Relaxed structures: R-3m Cs2O(0001) on P63/mmc InGaO3(0001)

7 cells of Cs2O(0001) on 12 of InGaO3(0001), with [5-4-10] along [10-10]; the film is strained by +4.7% and +4.7% in the plane and −5.2% along its normal. The learned potential PET-MAD placed the film on the substrate, for up to three pairs of terminations. DFT then relaxed up to 6 Å on each side of the interface, with the rest of the substrate held and the rest of the film rigid, and the same atoms of each slab alone.

The interface (42 Cs, 36 Ga, 36 In and 129 O atoms), relaxed in r2SCAN+rVV10:
243
Lattice="-9.9645 5.753 0 -9.9645 -5.753 0 0 0 50.4" pbc="T T F"
O -8.7 -3.109 7.011
O -17.004 -0.233 7.011
O -10.361 -0.233 7.011
O -3.718 -0.233 7.011
O -12.022 2.644 7.011
O -5.379 2.644 7.011
Ga -16.235 -1.706 7.712
Ga -9.592 -1.706 7.712
Ga -17.896 1.171 7.712
Ga -11.253 1.171 7.712
Ga -4.609 1.171 7.712
Ga -12.913 4.047 7.712
O -8.26 -4.769 9.493
O -16.564 -1.892 9.493
O -9.921 -1.892 9.493
O -3.278 -1.892 9.493
O -11.582 0.985 9.493
O -4.939 0.984 9.493
O -13.328 -1.941 9.576
O -6.685 -1.941 9.576
O -14.989 0.935 9.576
O -8.346 0.935 9.576
O -1.703 0.935 9.576
O -10.007 3.812 9.576
In -11.668 -2.9 10.531
In -5.025 -2.9 10.531
In -13.329 -0.024 10.531
In -6.686 -0.024 10.531
In -0.043 -0.024 10.531
In -8.346 2.853 10.531
In -14.916 -2.858 10.688
In -8.274 -2.858 10.688
In -16.577 0.019 10.688
In -9.934 0.018 10.688
In -3.291 0.019 10.688
In -11.595 2.895 10.688
O -9.954 -3.828 11.618
O -18.258 -0.952 11.618
O -11.615 -0.952 11.618
O -4.972 -0.952 11.618
O -13.276 1.925 11.618
O -6.633 1.925 11.618
O -6.654 -3.84 11.695
O -14.958 -0.963 11.695
O -8.315 -0.963 11.695
O -1.672 -0.963 11.695
O -9.976 1.913 11.695
O -3.333 1.913 11.695
Ga -9.964 -3.835 13.612
Ga -6.643 -3.835 13.612
O -11.625 -2.877 13.612
O -8.304 -2.877 13.612
O -4.982 -2.877 13.612
Ga -14.947 -0.959 13.612
Ga -11.625 -0.959 13.612
Ga -8.304 -0.959 13.612
Ga -4.982 -0.959 13.612
Ga -1.661 -0.959 13.612
O -16.608 0 13.612
O -13.286 0 13.612
O -9.965 0 13.612
O -6.643 0 13.612
O -3.321 0 13.612
O 0 0 13.612
Ga -13.286 1.918 13.612
Ga -9.965 1.918 13.612
Ga -6.643 1.918 13.612
Ga -3.322 1.918 13.612
O -11.625 2.877 13.612
O -8.304 2.877 13.612
O -4.982 2.877 13.612
Ga -8.304 4.794 13.612
O -9.964 -3.835 15.567
O -6.643 -3.835 15.567
O -14.947 -0.959 15.567
O -11.625 -0.959 15.567
O -8.304 -0.959 15.567
O -4.982 -0.959 15.567
O -1.661 -0.959 15.567
O -13.286 1.918 15.567
O -9.965 1.918 15.567
O -6.643 1.918 15.567
O -3.322 1.918 15.567
O -8.304 4.794 15.567
In -11.625 -2.877 16.619
In -8.304 -2.877 16.619
In -4.982 -2.877 16.619
In -16.608 0 16.619
In -13.286 0 16.619
In -9.965 0 16.619
In -6.643 0 16.619
In -3.321 0 16.619
In 0 0 16.619
In -11.625 2.877 16.619
In -8.304 2.877 16.619
In -4.982 2.877 16.619
O -8.304 -4.794 17.67
O -13.286 -1.918 17.67
O -9.965 -1.918 17.67
O -6.643 -1.918 17.67
O -3.321 -1.918 17.67
O -14.947 0.959 17.67
O -11.625 0.959 17.67
O -8.304 0.959 17.67
O -4.982 0.959 17.67
O -1.661 0.959 17.67
O -9.965 3.835 17.67
O -6.643 3.835 17.67
Ga -8.304 -4.794 19.625
O -11.625 -2.877 19.625
O -8.304 -2.877 19.625
O -4.982 -2.877 19.625
Ga -13.286 -1.918 19.625
Ga -9.965 -1.918 19.625
Ga -6.643 -1.918 19.625
Ga -3.321 -1.918 19.625
O -16.608 0 19.625
O -13.286 0 19.625
O -9.965 0 19.625
O -6.643 0 19.625
O -3.321 0 19.625
O 0 0 19.625
Ga -14.947 0.959 19.625
Ga -11.625 0.959 19.625
Ga -8.304 0.959 19.625
Ga -4.982 0.959 19.625
Ga -1.661 0.959 19.625
O -11.625 2.877 19.625
O -8.304 2.877 19.625
O -4.982 2.877 19.625
Ga -9.965 3.835 19.625
Ga -6.643 3.835 19.625
O -13.337 -1.962 21.563
O -6.692 -1.962 21.558
O -14.998 0.915 21.561
O -8.354 0.916 21.558
O -1.713 0.918 21.561
O -11.576 0.996 21.648
O -10.017 3.796 21.559
O -8.252 -4.753 21.655
O -16.555 -1.869 21.653
O -9.917 -1.883 21.652
O -3.269 -1.88 21.651
O -4.931 1.003 21.653
In -8.33 2.909 22.446
In -9.992 -5.722 22.456
In -5.007 -2.851 22.453
In -11.654 -2.85 22.462
In -13.312 0.026 22.453
In -6.668 0.028 22.452
In -8.305 -2.933 22.788
In -16.608 -0.052 22.801
In -9.964 -0.058 22.78
In -3.321 -0.055 22.787
In -11.621 2.819 22.787
In -4.984 2.825 22.794
O -10.161 -3.784 23.738
O -11.812 -0.903 23.729
O -5.167 -0.906 23.717
O -13.465 1.97 23.725
O -6.838 1.982 23.717
O -8.503 4.856 23.733
O -7.998 -1.146 23.847
O -9.673 1.737 23.835
O -14.637 -1.134 23.863
O -16.292 1.738 23.863
O -3.026 1.738 23.861
O -11.336 4.62 23.85
Ga -11.494 -3.976 25.179
Ga -13.124 -1.084 25.176
Ga -6.483 -1.103 25.161
Ga -14.774 1.785 25.172
Ga -8.167 1.783 25.155
Ga -9.84 4.661 25.171
O -12.256 -2.491 26.036
O -5.586 -2.485 26.019
O -13.898 0.389 26.043
O -7.274 0.382 25.972
O -0.665 0.369 26.044
O -8.974 3.24 25.996
Cs -2.892 -0.697 28.415
Cs -11.479 0.957 28.412
Cs -10.034 -3.141 28.503
Cs -14.289 -2.288 28.555
Cs -15.705 1.789 28.725
Cs -8.54 4.287 28.742
Cs -7.121 0.147 28.861
O -12.394 -3.973 30.033
O -11.004 3.448 30.041
O -9.6 -0.662 30.166
O -13.76 0.118 30.205
O -18.106 1.001 30.343
O -5.236 -1.545 30.364
O -6.694 2.614 30.422
Cs -11.905 -1.521 31.438
Cs -0.616 0.157 31.429
Cs -7.708 -2.321 31.542
Cs -4.689 0.968 31.509
Cs -9.196 1.793 31.474
Cs -13.258 2.598 31.475
Cs -16.136 -0.666 31.555
Cs -12.388 -3.96 34.601
Cs -5.271 -1.495 34.601
Cs -9.541 -0.673 34.601
Cs -13.812 0.149 34.601
Cs -18.082 0.971 34.601
Cs -6.694 2.615 34.601
Cs -10.965 3.436 34.601
O -7.643 -2.317 36.039
O -11.914 -1.495 36.039
O -16.184 -0.673 36.039
O -0.526 0.149 36.039
O -4.796 0.971 36.039
O -9.067 1.793 36.039
O -13.337 2.615 36.039
Cs -10.016 -3.138 37.477
Cs -14.286 -2.317 37.477
Cs -2.898 -0.673 37.477
Cs -7.169 0.149 37.477
Cs -11.439 0.971 37.477
Cs -15.71 1.793 37.477
Cs -8.592 4.258 37.477
Cs -7.634 -2.31 40.649
Cs -11.905 -1.488 40.649
Cs -16.175 -0.666 40.649
Cs -0.517 0.156 40.649
Cs -4.787 0.978 40.649
Cs -9.058 1.8 40.649
Cs -13.328 2.622 40.649
O -10.007 -3.121 42.024
O -14.278 -2.3 42.024
O -2.89 -0.656 42.024
O -7.16 0.166 42.024
O -11.431 0.988 42.024
O -15.701 1.81 42.024
O -8.584 4.275 42.024
Cs -12.378 -3.953 43.514
Cs -5.261 -1.487 43.514
Cs -9.531 -0.665 43.514
Cs -13.802 0.157 43.514
Cs -18.072 0.979 43.514
Cs -6.684 2.622 43.514
Cs -10.955 3.444 43.514

The strained slab of R-3m Cs2O(0001) alone (42 Cs and 21 O atoms), relaxed in r2SCAN+rVV10:
63
Lattice="-9.9645 5.753 0 -9.9645 -5.753 0 0 0 28" pbc="T T F"
Cs -15.701 1.802 6.544
Cs -10.014 -3.129 6.552
Cs -14.283 -2.318 6.554
Cs -2.89 -0.666 6.562
Cs -7.158 0.156 6.561
Cs -11.428 0.977 6.555
Cs -8.587 4.257 6.556
O -12.38 -3.955 7.995
O -5.264 -1.487 7.989
O -9.534 -0.669 7.992
O -13.805 0.154 7.971
O -18.074 0.976 7.969
O -6.684 2.623 7.992
O -10.959 3.442 7.996
Cs -7.635 -2.317 9.396
Cs -11.909 -1.49 9.399
Cs -16.173 -0.659 9.392
Cs -0.509 0.157 9.399
Cs -4.786 0.976 9.407
Cs -9.058 1.795 9.404
Cs -13.331 2.614 9.398
Cs -12.379 -3.957 12.553
Cs -5.261 -1.491 12.553
Cs -9.532 -0.669 12.553
Cs -13.802 0.152 12.553
Cs -18.073 0.974 12.553
Cs -6.685 2.618 12.553
Cs -10.955 3.44 12.553
O -7.634 -2.313 13.991
O -11.904 -1.491 13.991
O -16.175 -0.669 13.991
O -0.516 0.152 13.991
O -4.787 0.974 13.991
O -9.057 1.796 13.991
O -13.328 2.618 13.991
Cs -10.006 -3.135 15.428
Cs -14.277 -2.313 15.428
Cs -2.889 -0.669 15.428
Cs -7.159 0.152 15.428
Cs -11.43 0.974 15.428
Cs -15.7 1.796 15.428
Cs -8.583 4.262 15.428
Cs -7.625 -2.306 18.601
Cs -11.895 -1.484 18.601
Cs -16.166 -0.663 18.601
Cs -0.507 0.159 18.601
Cs -4.778 0.981 18.601
Cs -9.048 1.803 18.601
Cs -13.319 2.625 18.601
O -9.998 -3.118 19.976
O -14.268 -2.296 19.976
O -2.88 -0.652 19.976
O -7.151 0.169 19.976
O -11.421 0.991 19.976
O -15.692 1.813 19.976
O -8.574 4.279 19.976
Cs -12.369 -3.949 21.465
Cs -5.251 -1.484 21.465
Cs -9.522 -0.662 21.465
Cs -13.792 0.16 21.465
Cs -18.063 0.982 21.465
Cs -6.675 2.626 21.465
Cs -10.945 3.447 21.465
